Relaxed structures from a DFT study of Al on Si's site at the threading edge (a-type) dislocation in SiC (P63mc)

They can include metastable forms and reference structures, such as a clean host or a free molecule. Learned potentials proposed many of the starting structures, and made any amorphous part.

Carriers that the clean core traps (240 C and 240 Si atoms, charge +2, net moment 2 μB), relaxed in r2SCAN:
480
Lattice="13.9724 -16.1839 0.0157 16.7774 16.1839 -0.0009 0 0 10.0766" pbc="T T T"
Si 19.754 -5.74 0.013
Si 3.011 -3.262 0.004
Si 11.863 -3.206 0.007
Si 9.962 -0.532 0.006
Si 12.972 -0.45 0.007
Si 16.025 -0.388 0.011
Si 23.34 -0.292 0.011
Si 7.633 2.071 0.015
Si 10.85 2.239 0.004
Si 9.001 4.905 0.004
Si 12.126 4.998 0.002
Si 4.82 -0.754 0.059
Si 19.168 -0.259 0.058
C 5.97 -3.463 1.841
C 7.388 -1.004 1.788
C 19.721 2.586 1.848
C 14.82 -13.955 1.9
C 10.422 -11.253 1.888
C 13.487 -11.271 1.898
C 16.612 -11.293 1.909
C 8.996 -8.598 1.88
C 12.038 -8.61 1.891
C 15.113 -8.583 1.901
C 18.234 -8.564 1.91
C 21.33 -8.541 1.912
C 7.485 -6.014 1.87
C 10.513 -5.981 1.882
C 13.534 -5.905 1.896
C 16.622 -5.845 1.901
C 19.763 -5.72 1.914
C 22.894 -5.746 1.907
C 8.937 -3.414 1.869
C 3.04 -3.238 1.887
C 11.865 -3.227 1.897
C 14.897 -3.167 1.9
C 18.026 -3.057 1.905
C 24.613 -3.074 1.903
C 21.376 -2.911 1.895
C 4.729 -0.618 1.931
C 1.851 -0.481 1.874
C 10.058 -0.541 1.897
C 12.988 -0.458 1.892
C 15.995 -0.391 1.9
C 26.522 -0.413 1.9
C 29.592 -0.441 1.898
C 23.412 -0.306 1.902
C 18.977 -0.144 1.891
C 7.47 1.954 1.905
C 4.034 2.146 1.893
C 10.778 2.212 1.896
C 13.882 2.299 1.887
C 25.485 2.304 1.88
C 28.503 2.252 1.892
C 16.855 2.398 1.868
C 22.592 2.483 1.853
C 5.811 4.802 1.898
C 8.96 4.857 1.905
C 12.098 4.973 1.895
C 15.156 5.039 1.885
C 24.192 5.025 1.874
C 18.152 5.114 1.874
C 21.179 5.133 1.877
C 22.722 7.647 1.874
C 10.461 7.667 1.895
C 13.561 7.699 1.889
C 16.612 7.724 1.882
C 19.652 7.697 1.877
C 21.206 10.224 1.87
C 18.184 10.342 1.882
C 12.054 10.387 1.889
C 15.14 10.381 1.885
C 16.824 13.037 1.886
C 13.765 13.063 1.887
Si 13.195 -14.856 2.529
Si 11.913 -12.16 2.526
Si 15.003 -12.173 2.528
Si 10.498 -9.494 2.523
Si 13.563 -9.493 2.527
Si 16.663 -9.48 2.529
Si 19.789 -9.508 2.531
Si 9.003 -6.866 2.52
Si 5.948 -6.822 2.518
Si 12.038 -6.848 2.524
Si 15.096 -6.785 2.527
Si 18.217 -6.71 2.53
Si 21.326 -6.675 2.533
Si 7.464 -4.305 2.511
Si 4.452 -4.244 2.512
Si 10.452 -4.243 2.519
Si 13.423 -4.123 2.526
Si 16.515 -4.039 2.527
Si 26.141 -4.007 2.533
Si 22.97 -3.919 2.536
Si 19.72 -3.844 2.54
Si 5.979 -1.767 2.518
Si 8.825 -1.698 2.523
Si 3.215 -1.473 2.537
Si 11.6 -1.443 2.528
Si 14.575 -1.381 2.518
Si 17.679 -1.269 2.508
Si 24.904 -1.305 2.537
Si 28.001 -1.347 2.532
Si 5.512 1.097 2.51
Si 9.317 1.167 2.522
Si 2.326 1.275 2.513
Si 12.446 1.316 2.518
Si 15.474 1.39 2.512
Si 26.92 1.358 2.527
Si 18.395 1.533 2.49
Si 23.933 1.452 2.529
Si 7.401 3.862 2.513
Si 4.178 3.95 2.51
Si 10.59 4.016 2.516
Si 13.68 4.093 2.517
Si 25.647 4.073 2.521
Si 16.697 4.165 2.512
Si 22.657 4.231 2.524
Si 19.673 4.298 2.522
Si 8.919 6.715 2.52
Si 12.033 6.779 2.52
Si 15.101 6.815 2.519
Si 18.128 6.849 2.519
Si 21.18 6.849 2.521
Si 24.231 6.761 2.519
Si 19.668 9.421 2.519
Si 10.477 9.496 2.518
Si 13.588 9.486 2.518
Si 16.644 9.479 2.519
Si 18.277 12.093 2.521
Si 15.261 12.15 2.518
Si 17.067 14.809 2.517
Si 21.804 -1.169 2.596
Si 21.118 1.791 2.625
C 5.975 -1.836 4.324
C 13.252 -14.863 4.427
C 11.938 -12.169 4.421
C 15.028 -12.181 4.426
C 10.506 -9.502 4.414
C 13.573 -9.5 4.422
C 16.673 -9.487 4.431
C 19.79 -9.522 4.438
C 9.004 -6.874 4.402
C 12.034 -6.855 4.414
C 5.944 -6.83 4.398
C 15.093 -6.792 4.426
C 18.218 -6.715 4.437
C 21.327 -6.685 4.44
C 4.449 -4.269 4.381
C 7.461 -4.325 4.385
C 10.433 -4.251 4.4
C 13.399 -4.137 4.42
C 16.496 -4.046 4.432
C 26.162 -4.014 4.434
C 22.972 -3.926 4.447
C 19.729 -3.827 4.446
C 8.78 -1.716 4.394
C 3.252 -1.507 4.409
C 11.54 -1.473 4.418
C 14.507 -1.407 4.414
C 28.061 -1.358 4.425
C 17.597 -1.317 4.399
C 24.976 -1.308 4.422
C 21.948 -1.236 4.404
C 5.594 1.091 4.428
C 9.26 1.167 4.431
C 2.39 1.272 4.42
C 12.384 1.304 4.423
C 26.973 1.347 4.419
C 15.41 1.379 4.417
C 23.985 1.426 4.409
C 18.312 1.56 4.4
C 21.144 1.642 4.386
C 4.196 3.938 4.417
C 7.401 3.856 4.421
C 10.575 4.003 4.42
C 13.659 4.076 4.417
C 25.663 4.06 4.414
C 16.676 4.156 4.41
C 22.668 4.208 4.4
C 19.665 4.259 4.4
C 8.919 6.704 4.422
C 12.028 6.768 4.419
C 15.096 6.804 4.413
C 18.125 6.834 4.402
C 21.176 6.834 4.398
C 24.234 6.756 4.404
C 19.666 9.408 4.396
C 10.48 9.488 4.423
C 13.596 9.478 4.415
C 16.651 9.468 4.406
C 15.287 12.14 4.41
C 18.295 12.077 4.4
C 17.122 14.795 4.412
Si 10.439 -11.261 5.045
Si 13.503 -11.279 5.046
Si 16.621 -11.303 5.046
Si 8.999 -8.606 5.041
Si 12.041 -8.618 5.044
Si 15.114 -8.592 5.046
Si 18.233 -8.573 5.049
Si 7.481 -6.035 5.037
Si 10.505 -5.992 5.042
Si 13.523 -5.92 5.045
Si 16.611 -5.856 5.049
Si 19.762 -5.741 5.05
Si 5.959 -3.517 5.036
Si 8.915 -3.445 5.043
Si 3.053 -3.269 5.033
Si 11.834 -3.251 5.044
Si 14.859 -3.184 5.047
Si 4.803 -0.673 5.01
Si 26.605 -0.42 5.047
Si 23.525 -0.317 5.035
Si 7.481 2.016 5.049
Si 4.068 2.136 5.042
Si 10.749 2.209 5.048
Si 28.546 2.243 5.049
Si 13.833 2.291 5.047
Si 25.528 2.294 5.049
Si 19.732 2.528 5.049
Si 22.613 2.46 5.039
Si 5.808 4.807 5.037
Si 8.965 4.861 5.032
Si 12.088 4.965 5.038
Si 15.141 5.034 5.04
Si 24.202 5.021 5.042
Si 18.149 5.101 5.042
Si 21.178 5.112 5.033
Si 22.718 7.635 5.038
Si 10.467 7.66 5.037
Si 13.563 7.693 5.038
Si 16.614 7.714 5.038
Si 19.651 7.685 5.037
Si 21.2 10.205 5.036
Si 18.191 10.328 5.035
Si 12.07 10.381 5.038
Si 15.155 10.372 5.037
Si 16.854 13.026 5.036
Si 13.803 13.057 5.035
Si 14.859 -13.963 5.051
Si 21.331 -8.553 5.052
Si 22.904 -5.765 5.056
Si 17.999 -3.079 5.056
Si 24.653 -3.077 5.054
Si 21.405 -2.939 5.08
Si 7.307 -1.074 5.128
Si 9.979 -0.567 5.064
Si 1.915 -0.495 5.057
Si 12.904 -0.471 5.052
Si 29.657 -0.45 5.054
Si 15.858 -0.377 5.055
Si 18.628 -0.068 5.132
Si 16.793 2.412 5.056
C 14.856 -13.963 6.944
C 13.499 -11.269 6.935
C 16.619 -11.302 6.94
C 10.436 -11.248 6.93
C 9.004 -8.58 6.92
C 12.04 -8.599 6.93
C 15.114 -8.584 6.939
C 18.233 -8.576 6.948
C 7.486 -5.999 6.91
C 10.501 -5.953 6.922
C 13.525 -5.899 6.934
C 16.616 -5.849 6.945
C 19.753 -5.742 6.949
C 5.952 -3.498 6.894
C 8.885 -3.361 6.903
C 3.046 -3.27 6.903
C 11.823 -3.223 6.927
C 14.866 -3.166 6.936
C 18.006 -3.072 6.947
C 24.601 -3.064 6.948
C 5.143 -0.777 6.876
C 6.782 -0.81 6.891
C 9.814 -0.555 6.936
C 2.039 -0.502 6.939
C 12.873 -0.467 6.936
C 15.908 -0.408 6.932
C 26.6 -0.419 6.937
C 29.68 -0.449 6.941
C 18.939 -0.309 6.902
C 23.552 -0.335 6.911
C 4.091 2.124 6.937
C 7.579 2.085 6.94
C 10.792 2.226 6.942
C 28.537 2.248 6.937
C 13.872 2.296 6.936
C 25.516 2.302 6.933
C 16.861 2.371 6.935
C 22.628 2.545 6.896
C 19.739 2.577 6.904
C 5.825 4.795 6.937
C 8.989 4.896 6.928
C 12.106 4.985 6.93
C 15.162 5.037 6.927
C 18.157 5.12 6.917
C 24.204 5.055 6.919
C 21.179 5.173 6.899
C 10.467 7.681 6.932
C 13.566 7.706 6.928
C 16.614 7.73 6.92
C 19.647 7.713 6.911
C 22.722 7.671 6.912
C 21.197 10.227 6.908
C 18.185 10.344 6.914
C 12.054 10.397 6.931
C 15.147 10.388 6.924
C 16.85 13.037 6.919
C 13.781 13.067 6.924
C 21.331 -8.55 6.95
C 22.88 -5.734 6.954
C 21.31 -2.871 6.969
Si 7.353 -2.571 7.546
Si 4.584 -2.486 7.542
Si 22.331 0.846 7.538
Si 21.195 3.482 7.549
Si 16.503 -13.101 7.574
Si 13.347 -13.045 7.569
Si 11.985 -10.369 7.565
Si 15.074 -10.385 7.567
Si 18.221 -10.429 7.57
Si 8.962 -10.314 7.563
Si 7.489 -7.715 7.559
Si 10.522 -7.709 7.562
Si 13.565 -7.691 7.565
Si 16.66 -7.671 7.568
Si 19.775 -7.613 7.571
Si 22.875 -7.589 7.574
Si 5.958 -5.184 7.555
Si 8.969 -5.109 7.56
Si 11.972 -5.01 7.563
Si 15.026 -4.968 7.566
Si 18.135 -4.891 7.568
Si 24.491 -4.865 7.569
Si 21.312 -4.779 7.575
Si 10.256 -2.337 7.561
Si 13.263 -2.26 7.563
Si 16.333 -2.202 7.566
Si 26.259 -2.191 7.567
Si 19.515 -2.078 7.562
Si 23.08 -2.08 7.568
Si 3.753 0.348 7.565
Si 8.108 0.338 7.569
Si 0.557 0.45 7.56
Si 11.239 0.451 7.571
Si 14.288 0.519 7.573
Si 25.16 0.538 7.567
Si 28.208 0.481 7.57
Si 17.274 0.617 7.589
Si 20.117 0.899 7.552
Si 5.827 2.929 7.573
Si 9.119 3.09 7.563
Si 12.275 3.196 7.565
Si 27.07 3.174 7.567
Si 15.313 3.267 7.569
Si 24.128 3.326 7.559
Si 18.251 3.395 7.563
Si 7.384 5.773 7.558
Si 10.516 5.861 7.558
Si 13.611 5.922 7.56
Si 16.64 5.98 7.56
Si 19.659 5.999 7.558
Si 22.714 5.958 7.559
Si 21.188 8.514 7.556
Si 12.019 8.598 7.557
Si 15.097 8.617 7.557
Si 18.143 8.599 7.556
Si 19.729 11.166 7.554
Si 13.635 11.288 7.555
Si 16.705 11.268 7.555
Si 18.424 13.907 7.554
Si 15.382 13.962 7.554
C 8.949 -10.31 9.444
C 7.491 -7.699 9.438
C 10.523 -7.7 9.449
C 5.962 -5.152 9.428
C 8.986 -5.09 9.441
C 4.53 -2.466 9.432
C 7.411 -2.54 9.399
C 3.569 0.378 9.436
C 8.304 0.368 9.422
C 20.407 0.892 9.433
C 22.038 0.856 9.428
C 15.361 3.278 9.449
C 24.093 3.326 9.431
C 18.293 3.394 9.428
C 21.198 3.529 9.415
C 16.653 5.984 9.444
C 19.662 6.015 9.437
C 22.716 5.975 9.435
C 21.193 8.527 9.438
C 15.094 8.623 9.45
C 18.139 8.608 9.444
C 19.718 11.176 9.444
C 16.688 11.278 9.448
C 18.376 13.921 9.446
C 15.333 13.971 9.449
C 14.433 -15.721 9.46
C 16.475 -13.091 9.474
C 13.309 -13.036 9.463
C 11.971 -10.361 9.456
C 15.063 -10.377 9.468
C 18.223 -10.431 9.477
C 13.566 -7.678 9.461
C 16.665 -7.663 9.47
C 19.775 -7.599 9.478
C 22.874 -7.582 9.477
C 11.987 -4.99 9.457
C 15.045 -4.951 9.463
C 18.15 -4.873 9.47
C 24.475 -4.857 9.47
C 21.313 -4.772 9.479
C 10.304 -2.31 9.452
C 13.316 -2.24 9.46
C 16.389 -2.181 9.466
C 26.208 -2.185 9.467
C 19.576 -2.057 9.481
C 23.024 -2.083 9.471
C 11.351 0.472 9.453
C 14.396 0.533 9.459
C 25.026 0.548 9.463
C 28.122 0.489 9.463
C 17.448 0.611 9.455
C 5.832 2.879 9.472
C 9.146 3.096 9.475
C 12.316 3.209 9.461
C 27.029 3.184 9.452
C 7.384 5.773 9.465
C 10.523 5.867 9.463
C 13.624 5.93 9.454
C 12.015 8.604 9.456
C 13.616 11.295 9.451
Si 14.8 -13.957 10.087
Si 13.476 -11.262 10.085
Si 16.6 -11.293 10.088
Si 10.414 -11.238 10.081
Si 8.996 -8.575 10.078
Si 12.034 -8.593 10.082
Si 15.108 -8.576 10.085
Si 18.231 -8.57 10.088
Si 21.331 -8.54 10.09
Si 7.486 -5.982 10.074
Si 10.51 -5.95 10.077
Si 13.535 -5.888 10.082
Si 16.625 -5.838 10.083
Si 22.884 -5.735 10.083
Si 5.955 -3.44 10.053
Si 8.918 -3.352 10.069
Si 14.904 -3.15 10.083
Si 18.041 -3.052 10.081
Si 24.577 -3.052 10.081
Si 21.321 -2.906 10.066
Si 7.12 -0.835 10.076
Si 1.902 -0.492 10.066
Si 26.498 -0.406 10.086
Si 29.592 -0.44 10.088
Si 4.026 2.125 10.074
Si 13.933 2.311 10.079
Si 25.46 2.315 10.077
Si 28.483 2.256 10.084
Si 16.928 2.386 10.07
Si 22.565 2.534 10.058
Si 19.814 2.571 10.058
Si 5.823 4.797 10.073
Si 15.183 5.051 10.076
Si 18.181 5.126 10.074
Si 24.185 5.054 10.074
Si 21.184 5.195 10.081
Si 10.472 7.688 10.075
Si 13.569 7.716 10.075
Si 16.618 7.736 10.076
Si 19.651 7.728 10.077
Si 22.726 7.682 10.076
Si 21.201 10.246 10.073
Si 18.174 10.35 10.076
Si 12.046 10.405 10.072
Si 15.136 10.395 10.075
Si 16.812 13.048 10.076
Si 13.747 13.078 10.073

Carriers that the clean core traps (240 C and 240 Si atoms, charge -2), relaxed in r2SCAN:
480
Lattice="13.9724 -16.1839 0.0157 16.7774 16.1839 -0.0009 0 0 10.0766" pbc="T T T"
Si 7.483 -5.984 0.006
Si 3.007 -3.277 0.007
Si 8.9 -3.333 0.01
Si 11.85 -3.197 0.009
Si 18.037 -3.032 0.01
Si 24.571 -3.043 0.015
Si 21.311 -2.874 0.014
Si 9.942 -0.522 0.006
Si 12.958 -0.442 0.006
Si 16.019 -0.379 0.011
Si 26.506 -0.403 0.016
Si 23.361 -0.292 0.041
Si 4.053 2.112 0.009
Si 7.649 2.103 0.022
Si 19.819 2.545 0.008
Si 22.562 2.512 0.021
Si 24.182 5.037 0.008
Si 21.185 5.169 0.015
Si 19.653 7.709 0.005
Si 22.725 7.667 0.006
Si 18.172 10.334 0.002
Si 16.811 13.041 0.001
Si 13.745 13.079 -0.001
Si 4.803 -0.777 0.077
Si 7.107 -0.803 0.111
Si 19.144 -0.25 0.105
C 14.853 -13.964 1.898
C 10.431 -11.253 1.89
C 13.5 -11.273 1.897
C 16.633 -11.306 1.906
C 8.995 -8.602 1.886
C 12.037 -8.606 1.893
C 15.118 -8.585 1.899
C 18.236 -8.552 1.905
C 21.332 -8.526 1.908
C 7.481 -6.017 1.878
C 10.499 -5.966 1.888
C 13.526 -5.905 1.895
C 16.615 -5.838 1.899
C 19.761 -5.699 1.911
C 22.891 -5.722 1.907
C 5.955 -3.48 1.851
C 8.9 -3.366 1.886
C 3.023 -3.272 1.889
C 11.843 -3.225 1.897
C 14.873 -3.166 1.898
C 24.625 -3.075 1.907
C 18 -3.045 1.905
C 21.369 -2.843 1.901
C 7.283 -0.759 1.938
C 4.673 -0.688 1.926
C 1.841 -0.496 1.875
C 10.018 -0.543 1.885
C 12.944 -0.454 1.89
C 15.928 -0.396 1.892
C 26.57 -0.415 1.901
C 29.608 -0.446 1.897
C 23.54 -0.315 1.899
C 18.859 -0.139 1.914
C 4.113 2.097 1.895
C 7.507 2.061 1.904
C 10.771 2.219 1.893
C 13.871 2.3 1.882
C 25.51 2.308 1.882
C 28.526 2.251 1.892
C 16.838 2.402 1.863
C 19.757 2.52 1.858
C 22.585 2.455 1.881
C 5.821 4.823 1.892
C 8.975 4.894 1.9
C 12.099 4.98 1.89
C 15.155 5.038 1.882
C 24.188 5.013 1.883
C 18.166 5.087 1.878
C 21.183 5.111 1.884
C 22.721 7.635 1.88
C 10.466 7.684 1.892
C 13.563 7.699 1.887
C 16.615 7.708 1.884
C 19.653 7.678 1.882
C 21.199 10.206 1.876
C 18.179 10.322 1.884
C 12.058 10.389 1.888
C 15.141 10.372 1.886
C 16.822 13.026 1.888
C 13.772 13.059 1.889
Si 13.216 -14.861 2.526
Si 11.922 -12.163 2.524
Si 15.022 -12.181 2.522
Si 10.498 -9.497 2.525
Si 13.567 -9.492 2.525
Si 16.675 -9.483 2.524
Si 19.792 -9.493 2.524
Si 8.997 -6.869 2.524
Si 5.945 -6.835 2.524
Si 12.028 -6.839 2.525
Si 15.096 -6.779 2.525
Si 18.22 -6.687 2.526
Si 21.325 -6.648 2.528
Si 4.448 -4.261 2.516
Si 7.451 -4.303 2.517
Si 10.416 -4.214 2.523
Si 13.408 -4.117 2.525
Si 16.508 -4.022 2.526
Si 26.134 -4.004 2.534
Si 22.941 -3.859 2.544
Si 19.727 -3.78 2.538
Si 5.97 -1.781 2.512
Si 8.718 -1.619 2.522
Si 3.19 -1.511 2.533
Si 11.557 -1.437 2.521
Si 14.535 -1.373 2.519
Si 24.936 -1.298 2.537
Si 28.019 -1.347 2.531
Si 17.62 -1.247 2.529
Si 5.725 0.966 2.468
Si 9.287 1.183 2.504
Si 2.376 1.254 2.504
Si 12.437 1.321 2.513
Si 15.47 1.386 2.512
Si 23.945 1.443 2.521
Si 26.932 1.353 2.527
Si 18.385 1.527 2.499
Si 4.214 3.918 2.499
Si 7.422 3.902 2.499
Si 10.592 4.024 2.509
Si 13.682 4.088 2.513
Si 16.699 4.149 2.511
Si 25.647 4.065 2.522
Si 19.693 4.225 2.525
Si 22.648 4.172 2.531
Si 8.927 6.737 2.514
Si 24.228 6.742 2.524
Si 12.032 6.784 2.516
Si 15.1 6.805 2.517
Si 18.133 6.818 2.521
Si 21.18 6.819 2.526
Si 19.665 9.399 2.523
Si 10.47 9.515 2.516
Si 13.585 9.484 2.517
Si 16.641 9.461 2.52
Si 15.258 12.143 2.519
Si 18.268 12.07 2.522
Si 17.07 14.802 2.516
Si 21.795 -0.938 2.613
Si 21.128 1.475 2.588
C 5.955 -1.867 4.329
C 13.263 -14.866 4.426
C 11.944 -12.17 4.42
C 15.039 -12.185 4.423
C 10.507 -9.505 4.416
C 13.575 -9.499 4.421
C 16.679 -9.488 4.427
C 19.792 -9.512 4.433
C 9.001 -6.878 4.408
C 12.027 -6.851 4.417
C 5.944 -6.838 4.404
C 15.091 -6.787 4.425
C 18.217 -6.703 4.433
C 21.326 -6.674 4.436
C 4.443 -4.286 4.389
C 7.453 -4.331 4.393
C 10.413 -4.24 4.406
C 13.385 -4.132 4.42
C 16.487 -4.032 4.43
C 26.166 -4.014 4.435
C 19.73 -3.808 4.443
C 8.748 -1.697 4.402
C 3.234 -1.531 4.408
C 11.522 -1.464 4.416
C 14.499 -1.394 4.416
C 28.066 -1.358 4.426
C 17.582 -1.268 4.418
C 24.979 -1.305 4.429
C 21.909 -1.231 4.407
C 5.659 1.051 4.414
C 9.256 1.179 4.422
C 2.412 1.258 4.416
C 12.377 1.31 4.418
C 26.976 1.346 4.422
C 15.402 1.373 4.415
C 23.97 1.419 4.411
C 18.302 1.58 4.394
C 21.082 1.642 4.399
C 4.216 3.926 4.41
C 7.411 3.873 4.413
C 10.576 4.011 4.414
C 13.657 4.074 4.413
C 25.664 4.055 4.416
C 16.669 4.155 4.408
C 22.663 4.194 4.409
C 19.655 4.283 4.402
C 8.921 6.717 4.417
C 24.235 6.747 4.41
C 12.03 6.768 4.416
C 15.092 6.802 4.412
C 18.117 6.835 4.405
C 21.178 6.829 4.404
C 19.663 9.395 4.401
C 10.487 9.483 4.421
C 13.595 9.477 4.415
C 16.645 9.462 4.408
C 15.285 12.136 4.411
C 18.287 12.063 4.402
C 17.119 14.787 4.412
C 22.983 -3.949 4.451
Si 14.877 -13.971 5.046
Si 10.435 -11.269 5.045
Si 13.509 -11.282 5.043
Si 16.637 -11.31 5.038
Si 8.995 -8.613 5.044
Si 12.038 -8.617 5.044
Si 15.119 -8.589 5.042
Si 18.237 -8.558 5.043
Si 21.332 -8.533 5.045
Si 7.478 -6.037 5.043
Si 10.495 -5.983 5.044
Si 13.519 -5.912 5.043
Si 16.611 -5.836 5.044
Si 22.912 -5.753 5.048
Si 19.763 -5.702 5.04
Si 5.952 -3.526 5.047
Si 8.893 -3.422 5.049
Si 3.047 -3.287 5.035
Si 11.82 -3.24 5.042
Si 14.852 -3.168 5.041
Si 24.641 -3.072 5.047
Si 17.996 -3.026 5.044
Si 21.438 -2.883 5.045
Si 4.789 -0.704 5.001
Si 12.905 -0.47 5.045
Si 15.922 -0.397 5.038
Si 26.592 -0.426 5.046
Si 23.464 -0.344 5.024
Si 18.956 -0.09 4.963
Si 7.501 2.021 5.037
Si 4.109 2.112 5.02
Si 10.751 2.21 5.037
Si 28.546 2.237 5.046
Si 13.843 2.279 5.04
Si 25.504 2.279 5.046
Si 16.806 2.389 5.047
Si 22.557 2.424 5.027
Si 19.715 2.544 5.03
Si 5.82 4.814 5.029
Si 8.969 4.873 5.026
Si 12.093 4.963 5.033
Si 15.145 5.025 5.037
Si 24.189 5.002 5.043
Si 18.145 5.094 5.039
Si 21.175 5.096 5.033
Si 22.717 7.623 5.042
Si 10.472 7.667 5.032
Si 13.564 7.691 5.036
Si 16.611 7.707 5.038
Si 19.649 7.669 5.039
Si 21.197 10.191 5.041
Si 18.187 10.315 5.037
Si 12.068 10.385 5.036
Si 15.152 10.369 5.037
Si 16.851 13.018 5.036
Si 13.799 13.057 5.034
Si 7.264 -1.018 5.097
Si 9.96 -0.561 5.063
Si 1.914 -0.505 5.056
Si 29.655 -0.455 5.053
C 14.868 -13.966 6.94
C 13.505 -11.27 6.933
C 16.629 -11.303 6.934
C 10.439 -11.249 6.931
C 9.004 -8.584 6.925
C 12.039 -8.597 6.931
C 15.117 -8.582 6.936
C 18.235 -8.566 6.942
C 21.333 -8.538 6.945
C 7.484 -6.003 6.918
C 10.493 -5.948 6.926
C 13.52 -5.896 6.934
C 16.614 -5.84 6.942
C 19.754 -5.727 6.943
C 5.952 -3.502 6.909
C 8.868 -3.351 6.915
C 3.04 -3.283 6.905
C 11.812 -3.217 6.927
C 14.858 -3.161 6.934
C 18.001 -3.06 6.944
C 24.605 -3.062 6.948
C 5.13 -0.786 6.876
C 6.77 -0.809 6.889
C 2.038 -0.509 6.938
C 9.802 -0.547 6.94
C 12.865 -0.463 6.932
C 29.684 -0.451 6.941
C 15.905 -0.407 6.925
C 26.608 -0.419 6.937
C 18.943 -0.3 6.863
C 23.56 -0.335 6.916
C 4.109 2.116 6.924
C 7.583 2.093 6.935
C 10.791 2.232 6.933
C 28.545 2.247 6.935
C 13.869 2.296 6.93
C 25.52 2.3 6.932
C 16.858 2.366 6.93
C 22.627 2.537 6.899
C 19.735 2.578 6.906
C 5.83 4.804 6.93
C 8.993 4.906 6.922
C 12.107 4.987 6.926
C 15.161 5.033 6.925
C 24.206 5.048 6.923
C 18.155 5.115 6.919
C 21.181 5.164 6.905
C 10.469 7.687 6.929
C 13.566 7.706 6.927
C 16.613 7.724 6.922
C 19.647 7.703 6.915
C 22.724 7.663 6.918
C 21.197 10.217 6.914
C 18.183 10.333 6.917
C 12.057 10.399 6.931
C 15.147 10.384 6.925
C 16.849 13.031 6.92
C 13.783 13.067 6.925
C 22.884 -5.731 6.951
C 21.321 -2.866 6.958
Si 4.577 -2.496 7.546
Si 19.513 -2.038 7.55
Si 17.315 0.59 7.549
Si 20.112 0.887 7.548
Si 16.522 -13.107 7.567
Si 13.355 -13.049 7.566
Si 11.987 -10.371 7.564
Si 15.082 -10.385 7.563
Si 18.229 -10.42 7.564
Si 8.959 -10.323 7.566
Si 7.486 -7.721 7.565
Si 10.519 -7.706 7.565
Si 13.566 -7.687 7.563
Si 16.662 -7.659 7.564
Si 19.778 -7.591 7.564
Si 22.878 -7.574 7.57
Si 5.955 -5.188 7.564
Si 8.961 -5.099 7.568
Si 11.967 -5.003 7.563
Si 15.024 -4.956 7.563
Si 18.137 -4.867 7.563
Si 24.489 -4.856 7.568
Si 21.316 -4.748 7.568
Si 7.34 -2.547 7.57
Si 10.245 -2.329 7.564
Si 13.258 -2.252 7.561
Si 16.333 -2.187 7.56
Si 26.254 -2.189 7.568
Si 23.074 -2.071 7.571
Si 3.756 0.341 7.566
Si 8.086 0.339 7.585
Si 0.561 0.446 7.559
Si 11.234 0.454 7.567
Si 14.3 0.514 7.563
Si 25.155 0.533 7.565
Si 28.208 0.478 7.569
Si 22.326 0.837 7.55
Si 5.84 2.934 7.567
Si 9.126 3.098 7.556
Si 12.28 3.194 7.558
Si 27.068 3.168 7.565
Si 15.322 3.253 7.563
Si 24.119 3.311 7.564
Si 18.253 3.378 7.566
Si 21.191 3.462 7.557
Si 7.389 5.787 7.551
Si 10.521 5.868 7.553
Si 13.616 5.918 7.556
Si 22.711 5.943 7.564
Si 16.643 5.968 7.56
Si 19.659 5.981 7.562
Si 21.188 8.501 7.561
Si 12.021 8.602 7.555
Si 15.099 8.611 7.557
Si 18.143 8.586 7.558
Si 19.727 11.153 7.557
Si 13.634 11.288 7.555
Si 16.704 11.26 7.556
Si 18.423 13.9 7.555
Si 15.38 13.96 7.554
C 8.951 -10.314 9.449
C 7.49 -7.702 9.445
C 5.96 -5.155 9.436
C 4.521 -2.481 9.429
C 7.396 -2.505 9.437
C 3.569 0.37 9.434
C 8.278 0.378 9.442
C 11.335 0.478 9.449
C 17.435 0.612 9.436
C 22.041 0.839 9.445
C 20.406 0.872 9.441
C 15.357 3.276 9.443
C 24.093 3.316 9.438
C 18.296 3.384 9.432
C 21.201 3.512 9.424
C 16.656 5.975 9.446
C 19.665 6.003 9.441
C 22.718 5.966 9.441
C 21.194 8.517 9.442
C 18.141 8.596 9.446
C 19.715 11.162 9.447
C 18.375 13.912 9.447
C 15.337 13.968 9.449
C 14.441 -15.724 9.458
C 16.496 -13.097 9.471
C 13.324 -13.037 9.461
C 11.977 -10.36 9.457
C 15.073 -10.378 9.465
C 18.229 -10.423 9.471
C 10.52 -7.697 9.453
C 13.567 -7.677 9.461
C 16.665 -7.657 9.466
C 19.776 -7.588 9.472
C 22.877 -7.572 9.474
C 8.977 -5.079 9.451
C 11.98 -4.987 9.459
C 15.038 -4.947 9.462
C 18.145 -4.864 9.467
C 24.478 -4.853 9.47
C 21.313 -4.758 9.476
C 10.292 -2.304 9.454
C 13.302 -2.236 9.459
C 16.376 -2.178 9.463
C 26.214 -2.184 9.469
C 23.032 -2.08 9.476
C 19.565 -2.047 9.482
C 14.378 0.535 9.452
C 28.136 0.49 9.46
C 25.047 0.552 9.458
C 5.843 2.892 9.465
C 9.154 3.114 9.463
C 12.314 3.214 9.455
C 27.04 3.185 9.451
C 7.389 5.785 9.459
C 10.529 5.879 9.457
C 13.626 5.931 9.451
C 12.019 8.609 9.454
C 15.097 8.619 9.45
C 13.619 11.295 9.452
C 16.69 11.271 9.45
Si 14.818 -13.96 10.085
Si 13.484 -11.263 10.083
Si 16.614 -11.297 10.085
Si 10.417 -11.242 10.083
Si 8.994 -8.581 10.084
Si 12.034 -8.59 10.082
Si 15.114 -8.573 10.082
Si 18.236 -8.557 10.083
Si 21.333 -8.525 10.086
Si 10.502 -5.941 10.083
Si 13.533 -5.882 10.082
Si 16.626 -5.824 10.081
Si 19.756 -5.717 10.088
Si 22.877 -5.715 10.087
Si 5.952 -3.44 10.065
Si 14.898 -3.138 10.084
Si 1.906 -0.498 10.069
Si 29.599 -0.441 10.088
Si 10.849 2.246 10.078
Si 13.934 2.309 10.074
Si 25.463 2.31 10.081
Si 28.491 2.255 10.083
Si 16.932 2.372 10.068
Si 5.831 4.806 10.069
Si 9.009 4.921 10.076
Si 12.129 5 10.074
Si 15.186 5.041 10.074
Si 18.187 5.104 10.081
Si 10.473 7.699 10.072
Si 13.57 7.714 10.074
Si 16.62 7.721 10.078
Si 21.2 10.234 10.08
Si 12.043 10.411 10.072
Si 15.135 10.39 10.075
